Relaxed structures from a DFT study of interstitial H in amorphous In-Zn oxide (In:Zn = 5:1)

They can include metastable forms and reference structures, such as a clean host or a free molecule. Learned potentials proposed many of the starting structures, and made any amorphous part.

A periodic cell (HIn60O102Zn12, charge -1), relaxed in r2SCAN:
175
Lattice="13.2382 0 0 0 13.2382 0 0 0 13.2382" pbc="T T T"
O 1.443 0.414 0.007
In 9.305 4.86 0.024
O 7.322 1.591 0.244
In 11.183 1.634 0.282
In 13.113 12.246 0.269
Zn 7.335 8.157 0.358
O 2.045 8.288 0.479
O 12.37 8.502 0.511
O 6.018 6.681 0.595
In 5.367 11.117 0.587
Zn 8.052 12.95 0.732
In 5.3 1.793 0.794
In 2.259 10.269 0.751
O 10.589 6.164 0.993
In 4.044 7.575 0.959
O 10.339 3.348 1.102
O 11.316 11.411 1.064
O 1.319 3.429 1.22
In 3.315 4.279 1.404
O 4.939 13.008 1.394
In 0.673 7.11 1.484
O 9.538 0.678 1.571
O 4.208 9.71 1.648
O 12.472 0.697 1.652
O 2.641 6.129 1.706
In 1.402 1.453 1.815
O 7.926 4.624 1.776
O 0.788 11.051 1.922
O 3.59 2.289 2.019
O 7.219 11.53 1.985
O 10.044 9.331 2.086
In 8.418 2.551 2.214
Zn 9.71 7.391 2.192
In 12.177 9.762 2.236
O 7.807 7.895 2.293
O 13.066 5.584 2.533
In 11.219 4.609 2.57
In 6.573 6.06 2.588
In 10.948 12.769 2.738
O 6.416 1.931 2.809
O 4.875 7.427 3.02
In 8.236 9.925 3.108
O 4.729 4.728 3.233
In 5.919 13.012 3.23
O 12.997 8.201 3.431
O 1.552 0.338 3.505
O 12.561 3.265 3.689
O 10.256 6.2 3.723
O 12.171 11.349 3.748
O 9.745 3.414 3.75
In 4.535 9.399 3.769
In 4.494 2.747 3.882
O 2.458 9.81 4.034
In 1.086 11.523 4.006
In 0.808 4.666 4.129
O 10.238 0.586 4.348
O 9.546 11.049 4.338
O 4.843 11.409 4.306
O 6.734 9.496 4.517
O 4.527 0.806 4.601
In 4.062 6.243 4.601
O 1.991 6.435 4.731
Zn 11.74 7.073 4.671
O 2.326 3.239 4.758
O 6.955 5.949 4.791
In 11.229 2.288 4.896
In 8.941 4.993 4.92
In 1.217 8.465 4.957
O 7.132 13.064 5.008
In 1.445 1.276 5.369
In 11.313 10.372 5.46
Zn 3.68 12.485 5.505
Zn 6.659 7.812 5.602
O 4.551 8.08 5.625
In 9.12 12.654 5.606
O 12.894 5.731 5.672
O 0.201 10.155 5.71
O 12.715 1.106 5.838
O 10.851 8.403 5.758
O 1.833 12.353 5.841
O 5.095 3.132 5.944
O 7.933 3.342 5.87
In 6.303 11.123 5.866
In 5.914 1.169 6.215
Zn 6.439 4.52 6.252
O 3.738 5.53 6.719
O 9.903 5.487 6.687
O 10.965 2.905 6.919
In 3.213 3.464 6.908
In 1.603 6.081 6.947
O 5.039 12.568 6.949
O 2.785 1.457 7.022
O 8.084 11.356 7.011
O 7.845 7.993 7.055
O 1.654 8.135 7.088
O 11.362 11.705 7.105
O 9.532 0.675 7.278
In 11.855 4.788 7.267
O 1.159 4.093 7.358
In 9.866 7.455 7.409
In 0.8 11.228 7.412
In 3.696 8.814 7.479
O 5.531 9.91 7.479
In 11.719 0.626 7.608
In 8.876 2.71 7.562
O 6.965 1.406 7.966
O 6.598 5.08 8.05
O 11.865 6.803 8.175
In 7.59 9.628 8.297
O 2.693 10.654 8.301
O 0.352 13.077 8.391
In 8.109 12.906 8.575
O 9.755 9.198 8.692
In 2.34 0.574 8.824
In 4.768 5.655 8.774
In 4.738 11.486 8.799
O 13.049 10.02 8.871
O 4.229 7.6 9.038
O 3.54 3.951 9.114
In 0.111 7.957 9.075
In 11.132 10.709 9.056
O 12.278 4.278 9.348
O 1.405 6.238 9.324
O 6.789 11.463 9.39
O 8.99 3.422 9.512
In 1.236 4.099 9.487
O 11.429 1.23 9.625
Zn 5.84 1.267 9.615
O 9.339 6.554 9.551
O 9.675 11.99 9.596
O 4.256 0.155 9.669
In 7.781 5.198 9.786
Zn 11.227 5.934 9.985
O 1.511 2.077 10.06
O 7.393 8.977 10.315
O 4.337 10.12 10.388
O 7.758 0.581 10.507
O 5.947 2.979 10.481
In 10.919 3.12 10.532
O 1.755 12.578 10.546
O 6.005 6.134 10.584
In 13.215 0.776 10.717
In 9.602 8.35 10.665
In 2.247 10.457 10.657
In 5.309 8.256 10.809
O 1.241 8.603 10.766
O 11.76 7.599 10.907
In 3.983 3.336 11.185
In 9.848 13.159 11.217
O 10.973 10.083 11.283
In 7.132 10.9 11.355
In 7.699 2.405 11.54
O 2.16 4.496 11.489
In 2.02 6.773 11.463
O 10.794 4.934 11.703
O 9.771 1.913 11.929
O 7.78 4.528 11.928
Zn 12.768 9.252 11.883
O 12.545 2.559 12.024
In 3.089 13.175 12.047
O 3.933 7.237 12.064
O 11.82 13.15 12.074
O 4.185 1.569 12.25
H 6.126 12.163 12.304
Zn 5.985 5.371 12.414
O 0.78 10.71 12.357
O 8.774 11.735 12.534
In 0.469 4.07 12.729
O 0.353 6.122 12.744
Zn 11.666 6.77 12.713
O 9.058 8.355 12.688
O 6.205 9.479 12.712
O 3.507 11.277 12.68
O 4.764 4.005 13.132
In 10.071 10.127 13.218

A periodic cell (HIn60O102Zn12, charge -1), relaxed in HSE06:
175
Lattice="13.2382 0 0 0 13.2382 0 0 0 13.2382" pbc="T T T"
O 1.431 0.409 0.019
In 9.308 4.84 0.016
O 7.312 1.587 0.227
In 11.177 1.651 0.278
In 13.104 12.247 0.267
Zn 7.32 8.164 0.364
O 12.379 8.485 0.523
O 5.999 6.682 0.597
O 2.039 8.31 0.57
In 5.364 11.116 0.609
Zn 8.048 12.95 0.742
In 5.3 1.769 0.787
In 2.264 10.28 0.774
O 10.574 6.152 0.978
In 4.032 7.575 0.958
O 10.336 3.35 1.109
O 11.317 11.404 1.056
O 1.355 3.398 1.206
In 3.341 4.256 1.415
O 4.976 13.001 1.412
In 0.681 7.084 1.49
O 9.539 0.687 1.569
O 12.461 0.704 1.634
O 2.655 6.098 1.632
O 4.216 9.711 1.656
In 1.404 1.442 1.819
O 7.907 4.626 1.753
O 0.786 11.064 1.922
O 3.619 2.281 2.03
O 7.237 11.526 1.997
O 10.044 9.335 2.078
In 8.411 2.566 2.215
Zn 9.71 7.388 2.182
In 12.179 9.755 2.226
O 7.808 7.899 2.292
O 13.079 5.558 2.526
In 11.212 4.612 2.576
In 6.574 6.071 2.585
In 10.964 12.785 2.723
O 6.436 1.921 2.8
O 4.863 7.419 3.017
In 8.247 9.929 3.114
In 5.95 13.011 3.242
O 4.721 4.719 3.255
O 12.994 8.203 3.433
O 1.513 0.352 3.513
O 12.518 3.297 3.725
O 9.718 3.413 3.746
O 10.262 6.192 3.714
O 12.165 11.341 3.725
In 4.543 9.396 3.767
In 4.508 2.739 3.891
O 2.468 9.819 4.024
In 1.08 11.522 3.999
In 0.787 4.661 4.159
O 4.873 11.4 4.302
O 10.276 0.559 4.359
O 9.539 11.031 4.361
O 6.747 9.503 4.513
O 4.558 0.803 4.595
In 4.057 6.246 4.6
O 1.993 6.424 4.706
Zn 11.724 7.077 4.69
O 2.3 3.226 4.765
O 6.97 5.945 4.777
In 11.204 2.289 4.914
In 8.945 4.993 4.925
In 1.234 8.467 4.925
O 7.154 13.059 5.018
In 1.427 1.264 5.388
In 11.325 10.372 5.439
Zn 3.696 12.478 5.481
Zn 6.68 7.811 5.586
O 4.569 8.077 5.612
In 9.144 12.639 5.62
O 12.905 5.749 5.698
O 0.211 10.159 5.685
O 10.856 8.424 5.768
O 1.848 12.34 5.813
O 12.709 1.165 5.89
O 7.945 3.367 5.899
In 6.319 11.121 5.866
O 5.095 3.103 5.955
In 5.919 1.143 6.222
Zn 6.436 4.507 6.269
O 3.745 5.521 6.706
O 9.905 5.565 6.651
O 10.921 2.984 6.879
In 3.208 3.463 6.9
In 1.616 6.103 6.937
O 5.042 12.553 6.939
O 2.752 1.467 7.032
O 1.712 8.139 7.018
O 8.076 11.366 7.029
O 7.844 8.028 7.056
O 11.289 11.695 7.069
O 9.557 0.687 7.272
In 11.818 4.831 7.265
O 1.196 4.132 7.367
In 9.851 7.499 7.405
In 0.857 11.162 7.394
In 3.719 8.8 7.463
O 5.53 9.92 7.481
In 11.742 0.561 7.619
In 8.887 2.698 7.563
O 6.978 1.373 7.96
O 6.589 5.09 8.066
O 11.821 6.823 8.19
In 7.566 9.633 8.31
O 2.712 10.623 8.305
O 0.382 12.99 8.335
In 8.145 12.9 8.584
O 9.722 9.217 8.725
In 2.311 0.56 8.818
In 4.765 5.647 8.779
O 13.015 9.971 8.808
In 4.744 11.482 8.796
O 4.248 7.594 9.019
In 11.128 10.7 9.025
O 3.55 3.958 9.121
In 0.04 7.935 9.153
O 12.271 4.304 9.332
O 1.381 6.262 9.34
O 6.803 11.473 9.404
O 8.999 3.438 9.494
In 1.228 4.109 9.473
O 4.237 0.144 9.632
Zn 5.839 1.243 9.598
O 11.534 1.29 9.585
O 9.299 6.574 9.575
O 9.795 12.095 9.56
In 7.77 5.198 9.793
O 1.497 2.078 10.034
Zn 11.174 5.929 9.989
O 7.347 8.984 10.319
O 4.332 10.132 10.398
O 7.791 0.574 10.504
O 5.94 2.933 10.498
In 10.928 3.12 10.511
O 5.984 6.118 10.6
O 1.741 12.584 10.558
In 9.587 8.358 10.676
In 2.254 10.457 10.673
In 13.221 0.819 10.761
In 5.287 8.249 10.798
O 1.228 8.618 10.785
O 11.749 7.591 10.91
In 3.986 3.32 11.182
O 10.966 10.076 11.29
In 9.832 13.135 11.259
In 2.011 6.766 11.443
In 7.084 10.891 11.368
In 7.704 2.389 11.533
O 2.157 4.487 11.461
O 10.773 4.915 11.691
O 9.787 1.906 11.907
O 7.787 4.506 11.92
Zn 12.766 9.266 11.917
O 12.552 2.584 12.043
O 3.888 7.299 12.058
In 3.064 13.169 12.057
O 11.819 13.17 12.077
O 4.151 1.56 12.261
H 6.119 12.172 12.315
Zn 6.001 5.348 12.434
O 0.792 10.72 12.372
O 8.759 11.721 12.526
In 0.513 4.064 12.736
O 0.368 6.11 12.739
Zn 11.679 6.751 12.715
O 9.039 8.382 12.68
O 6.193 9.493 12.733
O 3.503 11.295 12.712
O 4.754 3.989 13.118
In 10.061 10.131 13.218

A periodic cell (HIn60O102Zn12, charge -1), relaxed in r2SCAN:
175
Lattice="13.2382 0 0 0 13.2382 0 0 0 13.2382" pbc="T T T"
In 9.256 4.845 0.003
In 9.96 10.138 0.02
O 7.384 1.888 0.215
In 13.066 12.191 0.232
In 11.119 1.606 0.284
Zn 7.275 8.132 0.364
O 2.026 8.255 0.451
O 12.357 8.472 0.511
O 5.977 6.651 0.596
In 5.357 1.908 0.706
In 2.263 10.234 0.65
In 5.439 11.032 0.709
Zn 7.828 12.997 0.762
O 10.558 6.133 0.978
In 4.015 7.528 0.963
O 10.295 3.328 1.091
O 11.273 11.371 1.053
O 1.331 3.382 1.226
O 5.731 13.101 1.202
In 3.307 4.236 1.411
O 9.438 0.622 1.547
In 0.644 7.097 1.474
O 12.436 0.65 1.624
In 1.386 1.379 1.682
O 2.603 6.087 1.682
O 4.199 9.62 1.657
O 7.935 4.664 1.786
O 0.763 10.993 1.849
O 3.637 2.21 1.962
O 10.033 9.278 2.115
O 7.237 11.275 2.058
In 8.392 2.577 2.183
Zn 9.681 7.343 2.182
In 12.145 9.726 2.226
O 7.781 7.846 2.298
O 13.049 5.528 2.471
In 11.181 4.59 2.561
In 6.549 6.037 2.592
In 10.885 12.738 2.708
O 6.433 1.985 2.863
O 4.854 7.374 3.036
O 4.692 4.691 3.211
In 8.236 9.809 3.193
In 6.021 13.042 3.26
O 1.563 0.313 3.398
O 12.982 8.157 3.409
O 12.518 3.25 3.675
O 10.238 6.177 3.726
O 12.143 11.332 3.717
In 4.516 2.707 3.849
O 9.716 3.398 3.75
In 4.539 9.358 3.768
In 1.066 11.498 3.912
O 2.462 9.799 4.041
In 0.78 4.633 4.088
O 4.882 11.396 4.231
O 10.201 0.555 4.332
O 9.522 11.014 4.389
O 4.527 0.761 4.554
In 4.035 6.197 4.599
O 6.706 9.429 4.594
O 2.306 3.215 4.717
O 1.963 6.401 4.705
Zn 11.71 7.058 4.678
O 6.92 5.913 4.807
In 11.196 2.261 4.881
In 8.919 4.974 4.928
In 1.209 8.434 4.92
O 7.113 13.053 5.068
In 1.43 1.249 5.29
Zn 3.662 12.423 5.414
In 11.29 10.359 5.454
O 4.506 8.046 5.624
In 9.1 12.645 5.623
O 12.868 5.704 5.655
Zn 6.623 7.748 5.652
O 0.167 10.104 5.656
O 1.811 12.334 5.725
O 12.699 1.089 5.792
O 10.815 8.391 5.752
O 5.067 3.098 5.931
O 7.925 3.335 5.897
In 6.272 11.093 5.884
In 5.819 1.125 6.259
Zn 6.41 4.479 6.264
O 3.7 5.514 6.706
O 9.882 5.492 6.691
O 10.946 2.884 6.914
In 3.18 3.447 6.883
In 1.559 6.042 6.917
O 4.956 12.512 6.933
O 2.795 1.43 6.958
O 8.061 11.341 7.029
O 7.816 7.977 7.095
O 1.59 8.1 7.069
O 11.46 11.652 7.146
O 9.55 0.642 7.302
O 1.123 4.049 7.338
In 11.823 4.775 7.253
In 0.722 11.25 7.296
In 9.841 7.464 7.418
In 3.639 8.792 7.431
O 5.482 9.886 7.507
In 11.758 0.65 7.62
In 8.86 2.671 7.57
O 6.931 1.361 7.973
O 6.533 5.111 8.036
O 11.834 6.814 8.162
O 2.632 10.63 8.193
O 0.406 13.081 8.238
In 7.559 9.625 8.31
In 8.093 12.884 8.595
O 9.752 9.227 8.712
In 2.291 0.597 8.772
In 4.706 5.682 8.783
In 4.656 11.448 8.819
O 4.149 7.639 9.046
In 0.097 7.931 9.022
O 13.141 10.071 8.963
O 3.503 3.957 9.093
In 11.155 10.717 9.116
O 12.25 4.306 9.334
O 1.394 6.215 9.274
O 6.721 11.464 9.379
O 8.946 3.417 9.516
In 1.205 4.093 9.471
O 9.306 6.582 9.531
O 11.597 1.283 9.623
O 9.706 12.042 9.601
O 4.196 0.136 9.682
Zn 5.821 1.215 9.658
In 7.737 5.249 9.748
Zn 11.182 5.939 9.982
O 1.555 2.088 10.077
O 7.326 9 10.321
In 1.922 10.429 10.354
O 7.707 0.573 10.525
O 5.892 2.958 10.466
In 10.925 3.107 10.514
O 5.953 6.183 10.546
O 4.085 10.205 10.494
O 1.686 12.566 10.469
In 9.558 8.366 10.678
In 5.193 8.314 10.822
O 1.136 8.519 10.765
In 0.032 0.854 10.909
O 11.666 7.603 10.921
In 3.916 3.291 11.155
O 10.929 10.107 11.325
In 9.764 13.112 11.297
In 7.721 2.481 11.444
In 7.043 10.905 11.36
O 2.113 4.492 11.481
In 1.989 6.742 11.461
O 10.746 4.918 11.681
O 9.767 1.901 11.879
O 7.742 4.607 11.872
Zn 12.711 9.211 11.905
In 3.103 13.109 11.901
O 12.511 2.592 12.076
O 3.902 7.186 12.06
O 11.749 13.146 12.097
H 5.965 12.094 12.195
O 4.117 1.55 12.261
O 0.788 10.693 12.283
Zn 5.917 5.399 12.36
O 8.655 11.744 12.582
O 0.308 6.122 12.73
Zn 11.62 6.742 12.705
O 8.991 8.368 12.695
O 6.114 9.428 12.693
In 0.455 4.086 12.773
O 1.307 0.459 13.01
O 4.722 4.011 13.094
O 3.561 11.629 13.19

A periodic cell (HIn60O102Zn12, charge -1), relaxed in HSE06:
175
Lattice="13.2382 0 0 0 13.2382 0 0 0 13.2382" pbc="T T T"
In 9.957 10.149 0.017
O 7.366 1.869 0.205
In 13.052 12.176 0.202
In 11.112 1.62 0.266
Zn 7.251 8.146 0.374
O 12.377 8.456 0.536
O 5.953 6.655 0.6
O 2.024 8.278 0.558
In 5.346 1.879 0.683
In 2.254 10.246 0.676
In 5.426 11.034 0.713
Zn 7.832 12.983 0.775
O 10.534 6.115 0.985
In 3.999 7.53 0.963
O 11.277 11.368 1.047
O 10.29 3.324 1.099
O 1.363 3.347 1.197
O 5.706 13.087 1.223
In 3.327 4.215 1.419
O 9.445 0.624 1.541
In 0.653 7.069 1.485
O 12.419 0.659 1.597
O 2.62 6.056 1.641
In 1.338 1.368 1.691
O 4.208 9.631 1.67
O 7.908 4.66 1.757
O 0.754 11.019 1.847
O 3.684 2.221 1.975
O 7.246 11.283 2.05
O 10.031 9.287 2.11
In 8.385 2.587 2.178
Zn 9.676 7.347 2.187
In 12.146 9.719 2.221
O 7.777 7.854 2.301
O 13.056 5.508 2.478
In 11.17 4.59 2.571
In 6.549 6.048 2.591
In 10.911 12.758 2.689
O 6.465 1.963 2.871
O 4.845 7.376 3.039
O 4.7 4.693 3.235
In 8.238 9.824 3.188
In 6.017 13.036 3.266
O 1.518 0.332 3.409
O 12.972 8.16 3.425
O 12.476 3.269 3.701
O 9.69 3.405 3.75
O 10.244 6.175 3.728
O 12.135 11.324 3.705
In 4.579 2.705 3.842
In 4.53 9.361 3.768
In 1.055 11.502 3.909
O 2.454 9.807 4.036
In 0.754 4.624 4.119
O 4.889 11.39 4.238
O 10.236 0.534 4.333
O 9.512 10.99 4.422
O 4.545 0.765 4.551
In 4.026 6.208 4.591
O 6.709 9.442 4.584
O 2.27 3.215 4.731
O 1.96 6.407 4.698
Zn 11.694 7.064 4.708
O 6.941 5.919 4.799
In 11.168 2.267 4.902
In 8.93 4.983 4.945
In 1.21 8.441 4.907
O 7.114 13.043 5.064
In 1.409 1.254 5.306
Zn 3.663 12.429 5.406
In 11.301 10.368 5.452
Zn 6.648 7.757 5.633
O 4.494 8.057 5.619
In 9.096 12.643 5.608
O 12.88 5.709 5.689
O 0.178 10.109 5.653
O 1.807 12.337 5.705
O 12.689 1.141 5.836
O 10.842 8.415 5.792
O 5.082 3.071 5.934
O 7.947 3.372 5.93
In 6.276 11.088 5.884
In 5.821 1.098 6.263
Zn 6.413 4.477 6.282
O 3.718 5.495 6.681
O 9.903 5.576 6.665
O 10.905 2.955 6.886
In 3.192 3.433 6.864
In 1.592 6.025 6.889
O 4.956 12.499 6.925
O 2.774 1.431 6.964
O 8.052 11.351 7.035
O 7.826 8.013 7.09
O 1.598 8.078 7.061
O 11.46 11.638 7.144
O 9.568 0.645 7.271
O 1.169 4.056 7.342
In 11.791 4.819 7.269
In 0.747 11.236 7.29
In 9.839 7.509 7.439
In 3.655 8.787 7.431
O 5.482 9.895 7.508
In 11.766 0.599 7.628
In 8.867 2.654 7.575
O 6.948 1.325 7.96
O 6.535 5.119 8.056
O 11.831 6.858 8.206
O 2.634 10.601 8.188
O 0.428 13.051 8.222
In 7.537 9.629 8.322
In 8.129 12.871 8.593
In 2.285 0.596 8.777
In 4.711 5.665 8.79
O 9.72 9.25 8.755
In 4.663 11.445 8.816
In 0.17 7.948 8.934
O 13.135 10.063 8.938
O 4.171 7.62 9.021
O 3.525 3.949 9.092
In 11.159 10.702 9.117
O 12.254 4.335 9.325
O 1.408 6.211 9.267
In 1.209 4.088 9.45
O 6.738 11.47 9.39
O 8.947 3.423 9.503
O 9.29 6.595 9.546
Zn 5.834 1.181 9.647
O 11.662 1.346 9.582
O 9.819 12.145 9.558
O 4.188 0.121 9.65
In 7.739 5.254 9.758
Zn 11.191 5.969 10.008
O 1.549 2.086 10.066
O 7.274 8.997 10.319
In 1.928 10.425 10.367
O 7.739 0.569 10.509
O 5.89 2.907 10.484
In 10.928 3.118 10.495
O 4.078 10.19 10.464
O 1.679 12.565 10.482
O 5.935 6.16 10.565
In 9.548 8.364 10.7
O 1.121 8.511 10.732
In 5.171 8.3 10.813
In 0.024 0.878 10.903
O 11.602 7.605 11.005
In 3.922 3.277 11.147
O 10.918 10.126 11.326
In 9.753 13.096 11.313
In 7.725 2.463 11.44
O 2.113 4.481 11.449
In 1.972 6.724 11.416
In 7.011 10.887 11.369
O 10.73 4.892 11.674
O 9.777 1.893 11.857
O 7.751 4.585 11.866
Zn 12.698 9.186 11.899
In 3.068 13.105 11.925
O 12.519 2.603 12.082
O 3.843 7.246 12.053
O 11.753 13.159 12.08
H 5.972 12.107 12.2
O 4.085 1.538 12.257
O 0.789 10.67 12.286
Zn 5.938 5.372 12.383
O 8.647 11.734 12.564
O 0.328 6.104 12.731
Zn 11.629 6.726 12.747
O 8.955 8.418 12.692
O 6.091 9.44 12.701
In 0.494 4.073 12.762
O 1.298 0.435 13.039
O 4.711 3.992 13.079
In 9.261 4.822 13.235
O 3.556 11.596 13.157
